Relaxed structures: Fm-3m Cu(100) on R-3c NdAlO3(11-20)

6 cells of Cu(100) on 1 of NdAlO3(11-20), with [011] along [1-10-1]; the film is strained by +4.6% and −1.1% in the plane and −2.5% along its normal. The learned potential PET-MAD placed the film on the substrate, for up to three pairs of terminations. DFT then relaxed up to 6 Å on each side of the interface, with the rest of the substrate held and the rest of the film rigid, and the same atoms of each slab alone.

The interface (14 Al, 42 Cu, 14 Nd and 42 O atoms), relaxed in r2SCAN+rVV10:
112
Lattice="5.2762 0 0 -0.0807 7.4897 0 0 0 44.8" pbc="T T F"
O 3.617 0.033 7.275
O 1.613 3.714 7.272
O -0.058 5.619 8.14
Nd 2.576 5.621 8.195
Nd 2.616 1.874 8.265
O 5.255 1.87 8.341
Al 0.166 3.769 8.383
Al 4.988 7.466 8.384
O 3.823 3.815 9.417
O 1.327 7.42 9.424
O 1.147 3.821 9.892
O 4.005 7.41 9.891
O 2.62 1.873 10.846
Al 2.63 0.01 11.005
Nd -0.02 1.873 10.982
Al 2.605 3.734 11.004
Nd -0.06 5.619 11.019
O 2.576 5.616 11.151
O 1.2 0.128 12.226
O 4.035 3.617 12.224
O 3.832 0.13 12.5
O 1.403 3.613 12.501
O -0.06 5.617 13.448
Al 0 0 13.699
Nd 2.618 1.872 13.699
Al -0.04 3.745 13.699
Nd 2.578 5.617 13.699
O -0.02 1.872 13.949
O 3.791 3.921 14.902
O 1.365 7.313 14.902
O 1.152 3.921 15.153
O 4.003 7.313 15.153
O 2.618 1.872 16.106
Al 2.638 0 16.357
Nd -0.02 1.872 16.357
Al 2.598 3.745 16.357
Nd -0.06 5.617 16.357
O 2.578 5.617 16.608
O 1.193 0.177 17.561
O 4.043 3.568 17.561
O 3.831 0.177 17.811
O 1.405 3.568 17.811
O -0.06 5.617 18.764
Al 0 0 19.015
Nd 2.618 1.872 19.015
Al -0.04 3.745 19.015
Nd 2.578 5.617 19.015
O -0.02 1.872 19.266
O 3.749 3.891 20.176
O 1.418 7.342 20.155
O 1.117 3.884 20.526
O 4.039 7.353 20.522
O 2.614 1.875 21.516
Nd 5.245 1.879 21.666
Al 2.602 3.759 21.686
Nd 5.209 5.614 21.692
Al 2.545 7.476 21.676
O 2.58 5.616 21.875
O 1.104 0.083 22.714
O 4.096 3.656 22.779
O 3.76 0.085 23.283
O 1.469 3.676 23.303
Al 0.115 0.023 24.234
O 5.2 5.619 24.18
Al 5.13 3.722 24.28
O -0.013 1.871 24.385
Nd 2.622 1.877 24.436
Nd 2.591 5.61 24.37
O 1.509 7.449 25.279
O 3.728 3.776 25.454
Cu 3.83 2.475 27.195
Cu 3.818 4.994 27.175
Cu 1.096 7.461 27.176
Cu 3.78 7.477 27.196
Cu 1.176 2.51 27.268
Cu 1.154 4.932 27.264
Cu 2.52 1.228 28.897
Cu 5.148 1.223 28.905
Cu 2.51 3.728 28.931
Cu 5.11 3.726 28.949
Cu 2.472 6.219 28.898
Cu 5.096 6.224 28.901
Cu 1.133 7.468 30.635
Cu 1.185 2.475 30.663
Cu 3.822 2.464 30.66
Cu 1.16 4.973 30.663
Cu 3.796 4.984 30.661
Cu 3.764 7.469 30.671
Cu 2.517 1.227 32.407
Cu 5.155 1.227 32.407
Cu 2.49 3.724 32.407
Cu 5.128 3.724 32.407
Cu 2.463 6.22 32.407
Cu 5.101 6.22 32.407
Cu 1.184 2.476 34.115
Cu 3.822 2.476 34.115
Cu 1.157 4.972 34.115
Cu 3.795 4.972 34.115
Cu 1.13 7.469 34.115
Cu 3.768 7.469 34.115
Cu 2.516 1.226 35.853
Cu 5.154 1.226 35.853
Cu 2.489 3.722 35.853
Cu 5.127 3.722 35.853
Cu 2.462 6.219 35.853
Cu 5.1 6.219 35.853
Cu 1.184 2.474 37.527
Cu 3.822 2.474 37.527
Cu 1.157 4.971 37.527
Cu 3.795 4.971 37.527
Cu 1.13 7.467 37.527
Cu 3.768 7.467 37.527

The slab of R-3c NdAlO3(11-20) alone (14 Al, 14 Nd and 42 O atoms), relaxed in r2SCAN+rVV10:
70
Lattice="5.2762 0 0 -0.0807 7.4897 0 0 0 32" pbc="T T F"
O 3.617 0.033 6.92
O 1.613 3.714 6.917
O -0.058 5.619 7.785
Nd 2.576 5.621 7.84
Nd 2.616 1.874 7.91
O 5.255 1.87 7.986
Al 0.166 3.769 8.028
Al 4.988 7.466 8.029
O 3.823 3.815 9.062
O 1.327 7.42 9.069
O 1.147 3.821 9.537
O 4.005 7.41 9.536
O 2.62 1.873 10.491
Nd -0.02 1.873 10.627
Al 2.605 3.734 10.649
Al 2.63 0.01 10.65
Nd -0.06 5.619 10.664
O 2.576 5.616 10.796
O 1.2 0.128 11.87
O 4.035 3.617 11.868
O 3.832 0.13 12.145
O 1.403 3.613 12.145
O -0.06 5.617 13.093
Al 0 0 13.344
Nd 2.618 1.872 13.344
Al -0.04 3.745 13.344
Nd 2.578 5.617 13.344
O -0.02 1.872 13.594
O 3.791 3.921 14.547
O 1.365 7.313 14.547
O 1.152 3.921 14.798
O 4.003 7.313 14.798
O 2.618 1.872 15.751
Al 2.638 0 16.002
Nd -0.02 1.872 16.002
Al 2.598 3.745 16.002
Nd -0.06 5.617 16.002
O 2.578 5.617 16.252
O 1.193 0.177 17.205
O 4.043 3.568 17.205
O 3.831 0.177 17.456
O 1.405 3.568 17.456
O -0.06 5.617 18.409
Al 0 0 18.66
Nd 2.618 1.872 18.66
Al -0.04 3.745 18.66
Nd 2.578 5.617 18.66
O -0.02 1.872 18.91
O 3.739 3.892 19.81
O 1.416 7.343 19.81
O 1.114 3.889 20.165
O 4.041 7.346 20.165
O 2.618 1.873 21.161
Nd -0.02 1.873 21.308
Al 2.591 3.758 21.325
Al 2.564 7.477 21.325
Nd -0.06 5.617 21.356
O 2.577 5.617 21.532
O 1.138 0.094 22.378
O 4.098 3.652 22.378
O 3.824 0.087 22.929
O 1.411 3.658 22.928
Al 0.21 0.032 23.923
Al 5.025 3.713 23.923
O -0.06 5.617 23.91
Nd 2.577 5.618 24.006
Nd 2.618 1.873 24.069
O 5.255 1.873 24.146
O 3.561 3.78 24.989
O 1.594 7.455 24.989

The strained slab of Fm-3m Cu(100) alone (42 Cu atoms), relaxed in r2SCAN+rVV10:
42
Lattice="5.2762 0 0 -0.0807 7.4897 0 0 0 24" pbc="T T F"
Cu 1.182 2.465 6.836
Cu 3.821 2.465 6.836
Cu 1.155 4.961 6.836
Cu 3.794 4.962 6.836
Cu 1.127 7.458 6.837
Cu 3.766 7.458 6.836
Cu 2.515 1.216 8.51
Cu 5.152 1.216 8.511
Cu 2.488 3.713 8.51
Cu 5.126 3.713 8.511
Cu 2.461 6.21 8.51
Cu 5.098 6.21 8.511
Cu 1.182 2.465 10.254
Cu 3.82 2.465 10.255
Cu 1.155 4.961 10.254
Cu 3.793 4.961 10.255
Cu 1.128 7.458 10.254
Cu 3.766 7.458 10.255
Cu 2.515 1.217 12.001
Cu 5.153 1.217 12.001
Cu 2.488 3.713 12.001
Cu 5.126 3.713 12.001
Cu 2.461 6.21 12.001
Cu 5.099 6.21 12.001
Cu 1.182 2.465 13.709
Cu 3.82 2.465 13.709
Cu 1.155 4.962 13.709
Cu 3.793 4.962 13.709
Cu 1.128 7.458 13.709
Cu 3.766 7.458 13.709
Cu 2.514 1.215 15.447
Cu 5.152 1.215 15.447
Cu 2.487 3.712 15.447
Cu 5.125 3.712 15.447
Cu 2.46 6.208 15.447
Cu 5.098 6.208 15.447
Cu 1.181 2.464 17.121
Cu 3.82 2.464 17.121
Cu 1.155 4.96 17.121
Cu 3.793 4.96 17.121
Cu 1.128 7.457 17.121
Cu 3.766 7.457 17.121
